Relaxed structures: amorphous SiO2/HfO2 with an oxide layer of 75% Pa and 25% Li

Each slab has the added oxide between SiO2 below and HfO2 above. Learned potentials melted, quenched and relaxed it. DFT then relaxed only its middle, for up to 12 steps.

A slab (Hf24Li2O112Pa6Si24), relaxed in r2SCAN:
168
Lattice="10.5 0 0 0 10.5 0 0 0 29" pbc="T T F"
O 4.412 6.795 5.092
O 7.144 5.593 5.193
O 6.762 8.245 5.231
O 9.366 8.758 5.24
O 7.743 0.365 5.425
O 1.712 7.989 5.422
O 1.966 5.513 5.628
Si 6.051 6.814 5.606
O 9.973 4.476 5.674
Si 2.872 6.86 5.812
Si 7.913 9.271 5.82
O 7.751 3.126 5.97
Si 8.308 4.665 5.996
O 5.55 1.588 6.101
Si 0.274 8.526 6.059
Si 7.18 1.645 6.301
Si 0.908 4.649 6.533
O 0.64 10.018 6.551
O 3.124 0.401 6.652
O 1.903 3.441 7.056
Si 4.538 0.977 7.219
O 5.881 6.712 7.218
O 10.245 7.582 7.259
O 8.402 5.485 7.394
O 3.268 7.054 7.39
Si 1.796 0.036 7.522
O 7.734 9.245 7.469
O 4.245 4.676 7.594
O 7.498 1.3 7.878
O 0.429 5.288 7.966
Si 4.544 6.226 7.976
Si 9.655 6.299 8.044
Si 3.195 3.532 8.068
O 5.365 10.351 8.069
O 4.045 2.17 8.177
O 1.057 1.199 8.416
Si 6.973 10.341 8.427
O 2.264 9.379 8.567
Li 9.805 1.493 8.717
O 4.889 6.291 9.536
O 9.167 6.765 9.463
O 2.703 3.684 9.598
Li 2.11 1.716 9.966
O 7.27 10.312 9.961
Si 2.402 9.207 10.191
O 3.769 8.411 10.393
O 2.576 6.123 10.691
Si 4.033 6.873 10.781
Si 8.449 6.682 10.904
Si 2.345 4.543 10.953
O 7.389 7.922 11.024
O 1.224 8.496 11.049
O 2.663 0.085 11.064
O 0.801 4.092 11.132
O 7.699 5.293 11.092
Si 7.835 9.472 11.207
O 9.444 9.584 11.168
O 8.872 2.977 11.445
O 6.069 3.163 11.417
Si 7.487 3.824 11.785
O 9.667 7.05 11.9
Si 10.393 8.505 11.963
O 3.368 4.194 12.123
Si 10.242 3.507 12.229
O 4.816 6.84 12.169
O 7.323 10.155 12.545
Si 3.284 0.195 12.63
O 3.593 1.752 12.639
O 4.71 9.886 12.861
O 0.506 2.34 13.059
O 9.736 4.697 13.156
Pa 4.878 3.263 13.325
O 7.217 4.021 13.391
O 10.39 8.847 13.547
Si 6.105 10.408 13.593
O 2.317 10.28 13.842
O 6.072 1.447 14.014
O 7.54 6.813 14.229
Pa 5.32 7.192 14.233
O 4.887 5.222 14.312
O 1.648 4.709 14.371
Hf 8.527 4.992 14.698
O 6.429 9.252 14.715
Pa 1.266 2.704 15.056
O 3.018 7.612 15.058
O 3.492 2.748 15.242
Pa 9.003 8.561 15.223
O 9.425 3.153 15.404
O 9.924 6.321 15.447
Hf 2.379 9.561 15.747
O 8.538 0.182 15.79
Pa 1.55 6.158 15.807
O 7.085 4.502 16.134
O 4.248 9.861 16.155
O 1.321 0.842 16.297
Hf 7.932 2.016 16.281
O 5.71 6.996 16.299
O 0.765 8.348 16.389
O 5.991 1.536 16.716
O 1.287 4.037 16.745
O 8.047 8.163 16.779
O 4.649 4.814 17.043
Si 6.107 5.527 17.022
Hf 4.54 2.832 17.197
Pa 5.999 9.492 17.267
O 1.463 6.238 17.986
O 8.271 2.362 18.095
O 2.427 9.578 18.135
O 2.898 2.238 18.208
O 6.952 5.923 18.316
Hf 1.301 0.835 18.461
O 7.419 9.893 18.564
Hf 0.914 8.108 18.68
O 4.873 8.58 18.719
Hf 1.099 4.278 18.811
O 10.375 9.953 18.875
O 0.23 2.412 19.006
O 5.141 3.24 19.029
O 9.817 4.75 19.44
O 9.673 7.532 19.414
O 4.708 0.612 19.77
Hf 8.202 6.037 19.814
Hf 8.855 2.693 19.934
Hf 8.684 9.405 19.996
Hf 3.635 9.481 19.968
Hf 3.879 2.37 20.161
O 2.206 0.706 20.299
O 2.344 4.02 20.273
O 2.085 8.021 20.257
O 7.536 4.181 20.402
O 7.404 7.827 20.412
O 8.306 0.831 20.488
O 0.367 2.506 21.944
O 0.366 6.004 21.944
O 0.365 9.505 21.944
O 5.613 2.507 21.968
O 5.612 6.006 21.967
O 5.612 9.506 21.968
O 2.895 2.499 22.153
O 8.14 2.508 22.152
O 2.894 6.001 22.151
O 8.139 6.006 22.152
O 2.895 9.501 22.154
O 8.137 9.507 22.154
Hf 1.78 0.75 22.432
Hf 7.025 0.757 22.449
Hf 1.78 4.25 22.429
Hf 7.025 4.256 22.45
Hf 1.78 7.751 22.429
Hf 7.025 7.755 22.45
Hf 9.617 2.505 23.532
Hf 4.359 6 23.549
Hf 9.617 6.004 23.532
Hf 9.616 9.505 23.532
Hf 4.36 2.5 23.551
Hf 4.36 9.5 23.551
O 0.408 0.755 23.9
O 5.655 0.754 23.924
O 0.411 4.252 23.9
O 5.656 4.254 23.925
O 0.409 7.755 23.899
O 5.656 7.752 23.924
O 3.212 0.75 23.972
O 8.469 0.758 23.967
O 3.212 4.25 23.967
O 8.471 4.257 23.968
O 3.212 7.75 23.967
O 8.47 7.755 23.966

A slab (Hf24Li2O112Pa6Si24), relaxed in r2SCAN:
168
Lattice="10.5 0 0 0 10.5 0 0 0 29" pbc="T T F"
O 4.008 6.889 5.232
O 0.987 2.714 5.37
O 1.86 5.415 5.358
O 1.375 8.033 5.415
O 0.278 0.039 5.562
O 5.607 4.732 5.602
O 6.736 7.254 5.616
Si 2.464 6.873 5.828
O 9.162 8.438 5.77
Si 5.41 6.345 5.926
O 5.872 1.86 5.953
Si 0.933 4.253 5.991
O 9.908 4.815 6.097
Si 0.179 8.973 6.069
Si 1.073 1.298 6.221
O 6.916 9.828 6.215
O 2.594 0.757 6.442
Si 6.163 3.413 6.419
O 7.766 3.491 6.438
Si 7.649 8.38 6.407
Si 6.219 0.589 6.95
Si 8.824 4.387 7.237
O 2.664 7.051 7.448
O 1.383 4.031 7.521
O 5.21 6.527 7.524
O 4.829 0.07 7.646
O 0.377 8.959 7.667
O 0.527 1.597 7.751
Si 3.307 0.58 7.897
O 5.564 3.476 7.92
O 8.032 5.595 7.917
O 7.77 8.082 8.018
O 7.292 1.156 8.062
Si 3.836 6.4 8.375
O 3.392 2.081 8.52
Si 0.557 3.048 8.499
O 9.531 3.603 8.477
O 3.46 4.846 8.498
Si 4.21 3.451 8.783
O 2.446 10.055 8.86
Si 8.215 6.805 8.955
Si 1.078 9.309 9.056
O 9.819 6.771 9.165
Si 7.131 0.872 9.735
O 4.092 7.015 9.83
O 1.418 8.001 9.935
O 0.092 10.261 9.898
O 1.079 3.218 10.011
O 5.556 0.594 10.218
Li 6.224 8.379 10.156
O 4.671 3.412 10.282
O 8.053 10.086 10.255
O 7.469 6.855 10.366
Si 0.188 7.113 10.47
O 7.276 1.94 11.023
Si 9.517 9.815 10.997
O 0.72 5.729 11.071
Si 1.103 4.173 11.344
O 9.745 8.199 11.334
Si 4.321 6.855 11.448
Si 5.818 1.399 11.703
Si 4.242 3.874 11.752
O 5.532 7.844 11.781
O 2.633 4.03 11.919
O 4.849 5.369 11.923
O 2.911 7.077 12.192
O 9.815 0.249 12.286
O 0.067 3.644 12.446
O 5.008 2.618 12.477
O 5.698 0.192 12.782
Pa 7.426 6.926 12.799
O 2.585 1.624 13.313
O 7.18 4.789 13.314
Li 1.118 2.554 13.549
O 9.211 6.127 13.496
O 8.348 9.123 13.528
O 2.703 9.235 13.59
Si 2.583 7.635 13.688
Si 9.28 10.471 13.806
Pa 8.948 3.963 14.054
O 1.118 7.172 14.21
O 6.283 7.883 14.243
O 8.104 1.03 14.257
Hf 6.634 9.873 14.416
Pa 3.525 0.469 14.5
O 3.686 7.006 14.721
O 10.311 2.591 14.925
O 10.345 10.296 14.991
O 5.59 1.01 15.303
O 7.536 3.475 15.804
O 9.682 4.976 15.866
Pa 0.202 6.901 16.13
O 3.912 9.494 16.08
O 2.188 1.06 16.154
O 8.129 6.836 16.218
O 7.399 9.938 16.31
Hf 0.163 1.229 16.45
Hf 7.117 1.609 16.519
O 2.158 5.58 16.504
O 1.857 8.131 16.745
Pa 3.863 7.211 16.787
Hf 7.773 5.046 17.094
O 5.821 5.48 17.349
Hf 7.717 8.343 17.508
O 8.95 1.522 17.613
Hf 2.571 10.077 17.619
O 5.68 8.227 17.74
O 9.729 8.323 17.673
O 6.083 2.309 17.944
O 0.709 2.766 17.91
O 0.634 10.354 17.948
O 0.227 5.927 18.141
Pa 1.953 4.563 18.385
O 3.859 0.668 18.744
O 8.636 4.124 18.746
O 3.652 5.998 18.667
O 3.428 8.581 18.742
O 7.72 6.464 18.88
O 7.794 9.379 19.234
Hf 9.811 2.503 19.333
O 3.186 3.301 19.262
Hf 5.613 5.863 19.337
Hf 5.154 9.352 19.486
Hf 9.798 9.438 19.487
Hf 4.904 2.24 19.554
Hf 9.495 5.895 19.73
O 10.469 0.755 20.145
O 5.796 4.1 20.13
O 0.344 4.216 20.099
O 0.01 7.654 20.144
O 5.928 0.636 20.218
O 5.735 7.644 20.245
O 4.431 2.398 21.795
O 9.682 2.401 21.784
O 4.431 5.897 21.796
O 9.685 5.903 21.781
O 4.427 9.405 21.796
O 9.681 9.412 21.781
O 1.713 2.402 21.987
O 6.959 2.399 21.989
O 1.714 5.9 21.983
O 6.959 5.903 21.982
O 1.71 9.404 21.988
O 6.957 9.402 21.983
Hf 0.597 0.654 22.269
Hf 5.843 0.651 22.279
Hf 0.599 4.15 22.266
Hf 5.846 4.15 22.276
Hf 0.6 7.652 22.265
Hf 5.845 7.652 22.276
Hf 3.183 2.399 23.381
Hf 8.437 2.4 23.372
Hf 3.182 5.897 23.379
Hf 8.435 5.903 23.366
Hf 3.181 9.401 23.382
Hf 8.434 9.403 23.368
O 9.73 0.654 23.744
O 9.73 4.153 23.737
O 9.732 7.655 23.734
O 7.289 0.649 23.801
O 2.035 0.652 23.803
O 4.479 0.65 23.757
O 4.479 4.147 23.752
O 2.035 4.152 23.803
O 7.29 4.155 23.797
O 2.038 7.649 23.797
O 4.48 7.65 23.752
O 7.291 7.653 23.796

A slab (Hf24Li2O112Pa6Si24), relaxed in r2SCAN:
168
Lattice="10.5 0 0 0 10.5 0 0 0 29" pbc="T T F"
O 7.545 0.778 5.157
O 10.329 0.141 5.273
O 1.851 8.677 5.385
O 4.796 1.503 5.501
O 2.401 5.958 5.603
O 2.276 0.732 5.651
O 6.737 3.185 5.669
Si 8.825 0.057 5.886
Si 6.364 1.635 5.914
O 4.416 7.71 5.886
O 8.548 8.969 5.88
Si 2.773 7.508 6.038
Si 1.202 10.078 5.978
O 6.147 5.694 6.081
O 2.776 3.269 6.161
Si 3.366 1.736 6.268
O 0.393 4.509 6.617
Si 2.027 4.667 6.571
Si 6.69 4.343 6.782
O 9.346 6.672 6.822
Si 5.548 6.995 6.843
Si 8.456 7.984 7.146
O 8.212 4.478 7.324
O 8.913 0.657 7.418
Si 9.656 5.201 7.433
O 6.854 7.806 7.354
O 6.475 1.238 7.496
O 2.497 7.604 7.638
O 0.888 9.844 7.569
O 3.584 1.217 7.784
O 5.593 3.934 7.924
O 2.55 5.073 8.059
O 4.798 6.534 8.203
Si 7.773 1.135 8.48
Si 3.217 6.475 8.549
O 9.142 8.653 8.451
Si 0.05 9.358 8.871
O 10.115 5.268 8.98
O 1.421 1.923 9.219
Si 3.021 1.517 9.274
O 9.015 2.115 9.279
Si 5.239 3.696 9.494
O 7.215 0.233 9.669
O 0.589 8.048 9.652
O 3.961 2.75 9.751
Si 10.448 1.627 9.943
Si 0.587 6.429 9.944
O 10.315 10.493 9.948
O 6.643 3.083 10.022
O 2.29 6.371 9.961
O 3.315 0.237 10.266
O 4.933 4.966 10.488
Si 7.114 0.394 11.28
O 8.601 4.441 11.289
Si 7.412 3.34 11.449
O 10.238 6.339 11.356
O 0.216 1.909 11.516
O 5.564 0.656 11.654
Si 4.122 10.406 11.681
O 7.841 1.784 11.807
O 7.78 9.539 11.841
Si 4.912 4.828 12.133
O 4.449 8.906 12.177
O 0.906 9.246 12.191
O 6.192 3.825 12.473
Si 9.628 5.085 12.474
O 3.486 4.199 12.617
O 0.755 4.654 12.639
Pa 9.56 8.502 12.57
O 3.18 0.656 12.797
Hf 1.008 0.666 12.873
O 5.209 6.208 12.886
Li 8.973 1.891 13.294
O 9.675 0.073 13.434
Si 2.064 4.103 13.416
O 9.023 6.381 13.355
O 8.988 3.879 13.548
O 1.748 2.549 13.873
Pa 5.293 8.003 14.03
O 7.559 8.359 14.316
O 7.56 1.813 14.636
O 3.249 7.522 14.58
O 10.369 8.143 14.649
O 4.902 10.003 14.808
Li 8.163 10.426 14.812
O 2.215 4.834 14.872
O 1.591 10.355 14.881
Pa 3.634 1.071 15.055
Pa 7.859 3.589 15.354
O 6.97 5.839 15.403
Hf 8.625 6.915 15.46
Si 0.51 9.332 15.604
O 9.813 2.461 15.843
O 9.683 5.16 15.819
O 5.214 2.064 16.028
Hf 0.78 3.823 16.093
O 9.685 10.106 16.121
O 5.049 7.469 16.253
O 2.418 2.152 16.423
Pa 2.939 6.751 16.453
O 1.263 8.475 16.754
O 1.5 5.398 17.24
O 7.618 2.386 17.302
O 7.963 7.576 17.383
O 7.552 4.773 17.549
O 4.403 5.253 17.492
Hf 6.246 6.276 17.548
O 4.081 0.19 17.65
O 7.459 10.345 17.554
Hf 5.96 1.199 17.743
Pa 9.445 1.175 17.66
O 0.821 0.199 17.998
O 0.536 3.176 18.036
Hf 2.449 1.284 18.268
O 3.008 7.865 18.432
Hf 7.618 8.94 18.948
O 0.304 6.993 18.97
O 5.866 7.789 18.956
Hf 0.908 8.79 18.997
O 5.766 2.652 19.059
Hf 0.703 5.014 19.107
Hf 7.702 3.683 19.218
Hf 4.27 4.167 19.242
Hf 4.308 9.12 19.229
O 9.489 9.617 19.337
O 8.937 2.044 19.424
O 2.999 2.663 19.384
O 6.003 10.307 19.594
O 9.306 4.9 19.733
O 6.071 5.144 19.661
O 2.545 10.167 19.732
O 2.593 5.245 19.767
O 0.744 3.827 21.345
O 4.246 3.827 21.342
O 7.748 3.829 21.34
O 0.738 9.078 21.337
O 4.247 9.077 21.337
O 7.757 9.079 21.337
O 0.745 1.106 21.532
O 4.246 1.102 21.533
O 7.748 1.105 21.529
O 0.743 6.353 21.534
O 4.244 6.352 21.534
O 7.745 6.355 21.529
Hf 2.492 5.238 21.827
Hf 5.995 5.239 21.824
Hf 9.493 5.236 21.825
Hf 2.493 10.491 21.821
Hf 5.998 10.49 21.819
Hf 9.496 10.486 21.823
Hf 0.745 2.571 22.927
Hf 4.246 2.574 22.924
Hf 7.748 2.572 22.923
Hf 0.742 7.825 22.922
Hf 4.245 7.824 22.921
Hf 7.747 7.824 22.92
O 2.495 1.425 23.348
O 5.997 1.425 23.347
O 9.495 1.421 23.35
O 2.495 3.867 23.3
O 5.997 3.866 23.295
O 9.491 3.864 23.299
O 2.494 6.678 23.349
O 5.995 6.677 23.348
O 9.492 6.673 23.349
O 2.491 9.118 23.289
O 5.998 9.117 23.289
O 9.496 9.116 23.3

A slab (Hf24Li2O112Pa6Si24), relaxed in r2SCAN:
168
Lattice="10.5 0 0 0 10.5 0 0 0 29" pbc="T T F"
O 3.939 5.173 5.202
O 6.318 6.711 5.179
O 1.421 1.264 5.433
O 8.316 8.392 5.357
O 9.181 1.003 5.499
O 1.202 4.577 5.497
O 3.978 0.631 5.634
O 0.269 9.429 5.634
O 8.992 4.563 5.696
O 10.44 6.802 5.705
O 5.67 9.144 5.666
O 6.534 1.057 5.858
Si 5.37 5.598 5.871
Si 6.825 8.054 5.94
Si 0.126 0.5 6.016
O 6.305 4.277 6.027
Si 2.709 4.539 6.09
Si 9.786 8.22 6.064
Si 10.389 5.257 6.178
Si 5.329 0.082 6.308
Si 2.78 1.459 6.302
O 3.137 3.019 6.387
Si 7.97 1.132 6.58
Si 7.769 4.099 6.685
O 8.038 2.604 7.216
O 4.993 6.322 7.271
O 2.613 5.385 7.474
O 0.086 0.824 7.629
O 7.034 8.044 7.569
O 9.595 8.329 7.679
O 8.042 10.459 7.692
O 2.591 0.856 7.803
O 10.423 5.112 7.812
O 5.168 0.045 7.931
O 7.86 4.992 8.035
Si 3.793 6.082 8.314
Si 8.206 8.943 8.258
Si 1.27 0.757 8.73
Si 9.235 4.966 8.905
O 3.429 7.491 8.983
O 4.348 5.053 9.419
Si 5.31 0.239 9.528
O 9.351 3.559 9.635
O 1.014 2.048 9.723
O 8.108 8.5 9.803
O 1.322 10.002 9.76
O 6.871 0.244 9.933
O 9.237 6.152 10.027
O 4.79 1.68 10.145
O 6.74 6.054 10.206
O 4.646 9.443 10.276
Si 10.181 2.521 10.526
Si 7.981 7.052 10.544
Si 3.853 8.027 10.452
Si 5.296 5.509 10.646
O 9.238 1.215 10.702
Si 7.757 0.807 11.166
O 4.607 6.842 11.283
O 2.524 8.242 11.307
Si 1.643 9.623 11.336
Si 5.355 2.508 11.459
O 5.337 4.141 11.512
O 6.909 2.095 11.693
O 10.45 3.258 11.942
O 2.625 0.192 12.052
O 7.801 7.463 12.096
O 0.385 9.187 12.251
O 7.887 10.211 12.313
O 4.49 2.049 12.748
Si 7.432 8.816 13.008
O 5.827 8.926 13.244
Si 9.932 3.585 13.453
Pa 4.111 10.385 13.654
O 8.699 2.62 13.9
O 9.602 5.115 13.877
O 3.286 5.269 13.946
Li 2.701 7.076 13.852
O 0.181 0.669 14.105
O 8.52 8.578 14.199
Li 8.482 6.609 14.3
O 2.697 9.039 14.26
O 0.811 3.377 14.392
Pa 3.446 3.427 14.402
Pa 0.261 9.11 14.391
O 0.95 7.08 14.798
O 5.726 0.563 14.912
O 2.95 1.435 14.86
O 5.613 3.321 15.158
Pa 7.181 2.016 15.393
Pa 0.474 1.634 15.931
Pa 0.238 5.393 15.904
O 8.652 0.599 16.079
O 9.137 6.657 16.162
O 0.767 10.153 16.231
O 9.45 3.494 16.326
O 2.427 3.748 16.32
O 1.723 5.932 17.645
O 7.196 2.104 17.668
O 1.961 1.596 17.825
O 7.35 8.746 17.832
O 7.346 5.246 17.94
O 4.485 1.758 17.987
O 4.566 8.805 17.998
O 9.821 8.772 18.03
O 9.853 1.712 18.067
Hf 3.335 3.46 18.126
O 4.369 5.289 18.051
O 9.87 5.263 18.091
O 2.112 8.811 18.059
Hf 8.597 10.412 18.1
Hf 8.527 7.049 18.174
Hf 8.588 3.602 18.314
Hf 3.268 7.125 18.391
Hf 3.279 10.493 18.409
O 1.844 3.631 19.436
Hf 6.004 8.798 19.427
O 7.106 0.132 19.486
Hf 0.71 1.771 19.541
Hf 5.95 1.858 19.452
Hf 5.938 5.28 19.458
Hf 0.757 5.406 19.528
Hf 0.691 8.807 19.523
O 7.082 7.04 19.671
O 7.111 3.523 19.783
O 9.844 0.024 19.917
O 1.892 0.071 19.863
O 4.584 3.513 19.914
O 9.842 7.047 19.906
O 1.934 7.054 19.916
O 4.608 7.062 19.948
O 4.605 0.048 19.952
O 9.865 3.517 19.962
O 0.499 1.79 21.615
O 5.75 1.79 21.617
O 0.5 5.299 21.613
O 5.75 5.295 21.617
O 0.501 8.797 21.614
O 5.75 8.796 21.617
O 3.223 1.8 21.811
O 8.472 1.801 21.81
O 3.223 5.299 21.811
O 8.471 5.299 21.809
O 3.223 8.798 21.81
O 8.474 8.798 21.81
Hf 4.338 0.049 22.1
Hf 9.588 0.049 22.098
Hf 4.337 3.55 22.103
Hf 9.586 3.551 22.1
Hf 9.588 7.049 22.098
Hf 4.338 7.05 22.1
Hf 1.752 1.796 23.199
Hf 7.002 1.797 23.201
Hf 1.751 5.298 23.199
Hf 7.003 5.298 23.201
Hf 1.752 8.797 23.199
Hf 7.004 8.797 23.2
O 0.459 0.049 23.571
O 2.899 0.048 23.624
O 5.71 0.049 23.573
O 8.151 0.048 23.623
O 2.9 3.548 23.627
O 5.709 3.548 23.575
O 8.15 3.55 23.627
O 0.459 3.55 23.569
O 2.9 7.048 23.625
O 8.151 7.047 23.625
O 0.459 7.05 23.571
O 5.709 7.052 23.573

A slab (Hf24Li2O112Pa6Si24), relaxed in r2SCAN:
168
Lattice="10.5 0 0 0 10.5 0 0 0 29" pbc="T T F"
O 1.486 5.811 5.082
O 2.027 2.975 5.338
O 1.448 0.438 5.376
O 0.643 8.482 5.439
O 9.312 0.175 5.757
O 3.98 1.221 5.753
O 10.128 4.132 5.835
Si 1.259 4.335 5.796
O 6.756 0.891 5.919
Si 1.515 7.2 5.991
O 5.111 9.277 6
Si 0.287 9.986 5.998
Si 2.407 1.551 6.072
O 3.102 7.544 6.205
Si 5.26 0.381 6.324
Si 8.188 0.898 6.731
Si 4.492 8.036 6.883
O 7.865 5.227 7.012
O 8.543 2.497 7.058
Si 9.067 4.085 7.09
O 5.612 6.841 7.079
O 1.867 4.511 7.299
O 0.76 6.857 7.397
O 0.387 9.993 7.621
O 2.063 1.444 7.702
O 5.217 0.581 7.925
Si 6.961 6.324 7.877
O 8.077 10.421 8.076
Si 0.943 5.465 8.219
O 10.018 4.666 8.341
O 7.754 7.709 8.31
O 4.125 8.691 8.34
Si 0.948 0.635 8.623
Si 7.724 9.143 9.023
Si 4.861 9.972 9.033
O 6.507 5.391 9.124
O 10.343 1.657 9.298
O 6.255 9.412 9.638
O 8.182 3.289 9.675
O 1.546 5.626 9.7
O 1.809 0.053 9.838
O 4.276 0.262 10.319
Si 7.006 4.325 10.266
O 8.745 8.955 10.262
Si 9.214 2.243 10.358
O 8.367 0.926 10.853
Si 2.827 0.391 11.031
O 5.901 3.436 10.963
O 1.223 7.844 10.955
Li 5.782 1.54 11.099
Si 1.254 6.237 11.172
O 7.729 5.322 11.333
Si 8.978 10.028 11.434
O 10.312 5.763 11.716
O 0.055 10.114 11.718
O 2.777 1.774 11.836
O 9.746 2.855 11.772
Si 1.147 8.973 12.096
O 2.625 9.711 12.141
O 2.431 5.87 12.224
Si 8.85 5.727 12.395
O 6.041 0.527 12.74
Li 5.987 3.588 12.792
O 8.18 9.8 12.823
O 8.463 7.122 13.103
O 7.454 2.487 13.28
Si 9.122 2.896 13.322
Si 2.691 2.081 13.466
O 0.696 8.343 13.484
Si 7.533 0.783 13.551
O 2.63 3.667 13.579
O 8.794 4.601 13.589
Si 2.637 5.267 13.733
O 9.177 1.243 13.931
O 1.494 1.194 14.099
O 4.02 1.574 14.239
O 5.931 8.177 14.185
Pa 4.826 10.083 14.28
O 10.421 3.149 14.357
O 4.026 5.721 14.451
O 1.308 5.682 14.604
O 3.187 8.358 14.652
Pa 8.079 8.285 14.805
O 7.053 0.04 14.967
Pa 1.192 8.186 15.534
O 9.815 9.682 15.511
O 9.742 6.972 15.614
Pa 0.163 1.205 15.739
Pa 10.219 4.735 15.805
Pa 4.65 7.191 15.978
O 7.063 7.067 16.196
O 4.823 9.426 16.153
O 1.754 10.178 16.297
O 1.246 3.138 16.427
O 8.854 3.211 16.481
O 2.529 6.781 16.535
O 5.293 5.885 17.643
O 0.382 5.28 17.84
O 0.797 1.259 18.045
O 6.214 1.343 18.033
O 0.813 8.331 17.986
O 8.726 1.155 18.078
O 8.534 8.467 18.145
O 3.328 1.409 18.155
Hf 7.592 2.919 18.157
O 8.17 4.973 18.235
O 6.039 8.534 18.175
Hf 2.053 3.033 18.331
O 2.985 4.827 18.323
O 3.337 8.396 18.259
Hf 7.192 6.795 18.352
Hf 2.109 10.112 18.41
Hf 2.027 6.657 18.54
Hf 7.263 10.147 18.562
O 5.859 3.417 19.292
Hf 4.76 1.515 19.585
Hf 4.635 5 19.565
Hf 9.783 4.988 19.595
Hf 9.944 8.38 19.619
Hf 10.008 1.338 19.659
O 0.552 3.23 19.66
Hf 4.726 8.457 19.718
O 5.888 6.648 19.939
O 0.642 10.084 19.867
O 8.567 3.043 19.961
O 0.56 6.634 19.96
O 5.879 10.248 20.007
O 3.413 3.112 20.114
O 3.337 6.692 20.127
O 8.564 6.716 20.062
O 3.371 10.202 20.089
O 8.602 10.163 20.134
O 4.494 1.417 21.767
O 9.741 1.427 21.755
O 4.498 4.92 21.765
O 9.743 4.924 21.759
O 4.498 8.412 21.77
O 9.745 8.421 21.76
O 1.967 1.412 21.951
O 7.214 1.427 21.959
O 1.968 4.912 21.953
O 7.216 4.929 21.964
O 1.972 8.411 21.958
O 7.216 8.424 21.962
Hf 3.084 3.164 22.245
Hf 8.329 3.177 22.244
Hf 3.086 6.66 22.248
Hf 8.331 6.676 22.248
Hf 3.084 10.163 22.25
Hf 8.329 10.176 22.242
Hf 0.494 1.415 23.339
Hf 0.495 4.913 23.343
Hf 0.496 8.413 23.344
Hf 5.745 1.422 23.353
Hf 5.745 4.922 23.355
Hf 5.747 8.42 23.357
O 4.451 3.172 23.722
O 9.702 3.172 23.715
O 4.448 6.664 23.73
O 9.7 6.671 23.721
O 4.448 10.169 23.728
O 9.698 10.176 23.713
O 1.643 3.161 23.766
O 6.894 3.174 23.775
O 1.64 6.66 23.767
O 6.893 6.676 23.781
O 1.639 10.162 23.767
O 6.891 10.174 23.772
